Relaxed point defects in NbFeSi2 (Pbam)

Each is one defect in a periodic cell, named by the atoms that it adds and removes. Nearby atoms may have rearranged, and its site needn't be the most stable one. Unless it was free, the lattice is the bulk crystal's, which may come from another functional.

One Nb vacancy (Fe24Nb23Si48), relaxed in r2SCAN:
95
Lattice="8.6518 0 7.536 0 -9.6559 -7.536 17.3036 -19.3118 -15.0721" pbc="T T T"
Si 17.677 -25.307 -18.834
Fe 16.537 -21.766 -16.952
Nb 18.796 -23.679 -16.925
Si 20.56 -23.113 -15.072
Si 16.958 -23.004 -15.072
Nb 14.412 -22.418 -15.072
Nb 18.752 -21.047 -15.072
Si 12.636 -20.444 -15.072
Si 16.229 -20.355 -15.072
Fe 17.308 -19.31 -13.257
Fe 21.63 -24.152 -13.238
Nb 18.796 -23.679 -13.22
Fe 16.537 -21.767 -13.192
Fe 20.864 -21.691 -13.198
Nb 14.474 -19.779 -13.226
Nb 11.486 -18.833 -13.226
Fe 13.739 -16.944 -13.192
Si 23.03 -22.407 -12.47
Si 18.698 -21.064 -12.465
Si 15.899 -17.557 -12.469
Si 11.571 -16.229 -12.388
Si 20.644 -23.146 -11.308
Si 21.269 -20.486 -11.302
Si 16.316 -20.307 -11.303
Si 18.293 -18.305 -11.292
Si 13.33 -18.134 -11.301
Si 9.025 -15.651 -11.31
Si 13.966 -15.495 -11.304
Si 23.04 -22.394 -10.144
Si 18.7 -21.047 -10.142
Si 15.904 -17.565 -10.138
Si 11.584 -16.23 -9.972
Fe 20.857 -21.676 -9.399
Nb 23.126 -19.779 -9.382
Fe 17.304 -19.312 -9.375
Nb 20.138 -18.833 -9.382
Fe 13.775 -16.953 -9.419
Fe 18.077 -16.855 -9.412
Fe 12.998 -14.458 -9.404
Nb 10.134 -13.991 -9.4
Fe 7.873 -12.113 -9.407
Nb 15.798 -14.962 -9.346
Si 18.356 -18.278 -7.536
Si 21.986 -18.168 -7.536
Nb 15.81 -17.564 -7.536
Nb 20.176 -16.225 -7.536
Si 17.638 -15.628 -7.536
Si 13.896 -15.539 -7.536
Si 11.906 -13.548 -7.536
Si 8.321 -13.383 -7.536
Nb 5.777 -12.746 -7.536
Nb 10.103 -11.403 -7.536
Si 3.99 -10.774 -7.536
Si 7.589 -10.675 -7.536
Fe 18.077 -16.855 -5.66
Nb 15.798 -14.961 -5.726
Fe 12.998 -14.458 -5.668
Nb 10.134 -13.991 -5.672
Fe 7.873 -12.113 -5.665
Fe 12.206 -12.02 -5.673
Nb 5.815 -10.123 -5.704
Fe 8.652 -9.656 -5.697
Nb 2.827 -9.216 -5.666
Fe 5.123 -7.297 -5.653
Si 2.932 -6.574 -5.1
Si 14.388 -12.738 -4.929
Si 10.048 -11.391 -4.93
Si 7.252 -7.909 -4.934
Si 11.992 -13.49 -3.764
Si 16.909 -13.328 -3.773
Si 12.617 -10.83 -3.771
Si 7.664 -10.651 -3.769
Si 9.641 -8.649 -3.78
Si 4.678 -8.478 -3.772
Si 5.314 -5.839 -3.768
Si 2.92 -6.573 -2.684
Si 14.378 -12.751 -2.602
Si 10.046 -11.408 -2.607
Si 7.248 -7.901 -2.603
Fe 12.212 -12.035 -1.874
Nb 11.478 -9.216 -1.87
Fe 5.087 -7.288 -1.88
Fe 9.393 -7.212 -1.895
Nb 14.467 -10.123 -1.833
Fe 8.657 -9.654 -1.815
Nb 7.169 -5.305 -1.821
Fe 4.326 -4.84 -1.834
Si 9.807 -8.538 0
Si 13.203 -8.422 0
Nb 7.243 -7.904 0
Si 9.175 -5.985 0
Si 5.401 -5.874 0
Nb 7.169 -5.305 1.821
Fe 9.393 -7.212 1.895
Si 8.258 -3.672 3.773

One Si vacancy (Fe24Nb24Si47), relaxed in r2SCAN:
95
Lattice="8.6518 0 7.536 0 -9.6559 -7.536 17.3036 -19.3118 -15.0721" pbc="T T T"
Fe 16.555 -21.806 -16.967
Nb 18.808 -23.668 -16.861
Si 20.582 -23.105 -15.056
Nb 14.432 -22.397 -15.074
Nb 18.761 -21.057 -15.073
Si 12.636 -20.45 -15.071
Si 16.246 -20.352 -15.075
Si 16.959 -22.995 -15.045
Fe 21.63 -24.141 -13.221
Nb 18.793 -23.669 -13.219
Fe 16.541 -21.755 -13.19
Fe 20.857 -21.674 -13.19
Nb 14.474 -19.771 -13.226
Fe 17.3 -19.288 -13.246
Nb 11.492 -18.846 -13.221
Fe 13.734 -16.932 -13.197
Si 23.024 -22.405 -12.464
Si 18.701 -21.044 -12.468
Si 15.876 -17.549 -12.465
Si 11.569 -16.23 -12.467
Si 20.633 -23.131 -11.304
Si 21.259 -20.48 -11.304
Si 16.318 -20.301 -11.304
Si 18.289 -18.387 -11.304
Si 13.338 -18.125 -11.304
Si 9.021 -15.658 -11.304
Si 14.027 -15.476 -11.304
Si 23.024 -22.405 -10.145
Si 18.701 -21.044 -10.14
Si 15.875 -17.549 -10.144
Si 11.569 -16.23 -10.141
Fe 18.053 -16.811 -9.494
Fe 20.857 -21.674 -9.418
Nb 23.122 -19.789 -9.383
Fe 17.3 -19.288 -9.362
Nb 20.137 -18.825 -9.37
Fe 13.734 -16.932 -9.411
Fe 12.978 -14.486 -9.387
Nb 10.142 -14.013 -9.389
Fe 7.889 -12.099 -9.418
Nb 15.797 -14.956 -9.323
Si 11.931 -13.449 -7.552
Si 8.307 -13.339 -7.563
Si 18.363 -18.292 -7.52
Si 21.976 -18.171 -7.536
Nb 15.853 -17.564 -7.537
Nb 20.165 -16.23 -7.548
Si 17.645 -15.627 -7.523
Si 14.019 -15.51 -7.524
Nb 5.78 -12.742 -7.534
Nb 10.109 -11.401 -7.536
Si 3.984 -10.794 -7.537
Si 7.594 -10.696 -7.533
Fe 18.068 -16.864 -5.66
Nb 15.809 -14.953 -5.684
Fe 12.987 -14.465 -5.694
Nb 10.156 -14.012 -5.747
Fe 12.216 -12.027 -5.654
Nb 5.818 -10.133 -5.689
Fe 8.649 -9.677 -5.69
Nb 2.833 -9.169 -5.703
Fe 5.088 -7.281 -5.655
Fe 7.903 -12.15 -5.641
Fe 0.749 -7.155 -5.578
Si 14.388 -12.728 -4.928
Si 10.067 -11.412 -4.927
Si 7.254 -7.918 -4.931
Si 2.938 -6.531 -4.927
Si 11.928 -13.486 -3.768
Si 16.933 -13.312 -3.768
Si 12.62 -10.819 -3.768
Si 7.666 -10.702 -3.768
Si 9.64 -8.651 -3.768
Si 4.692 -8.485 -3.768
Si 5.305 -5.817 -3.768
Si 14.388 -12.728 -2.608
Si 10.068 -11.412 -2.61
Si 7.254 -7.918 -2.605
Si 2.939 -6.532 -2.61
Fe 12.216 -12.027 -1.882
Nb 11.492 -9.19 -1.851
Fe 5.088 -7.281 -1.881
Fe 9.416 -7.208 -1.876
Nb 7.157 -5.297 -1.852
Nb 14.474 -10.115 -1.846
Fe 8.649 -9.677 -1.847
Fe 4.335 -4.809 -1.842
Si 9.711 -8.636 -0.016
Si 13.324 -8.515 0
Nb 7.202 -7.908 0.001
Nb 11.513 -6.574 0.012
Si 8.993 -5.971 -0.013
Si 5.367 -5.854 -0.012
Nb 7.146 -5.3 1.787
Si 8.35 -3.871 3.768
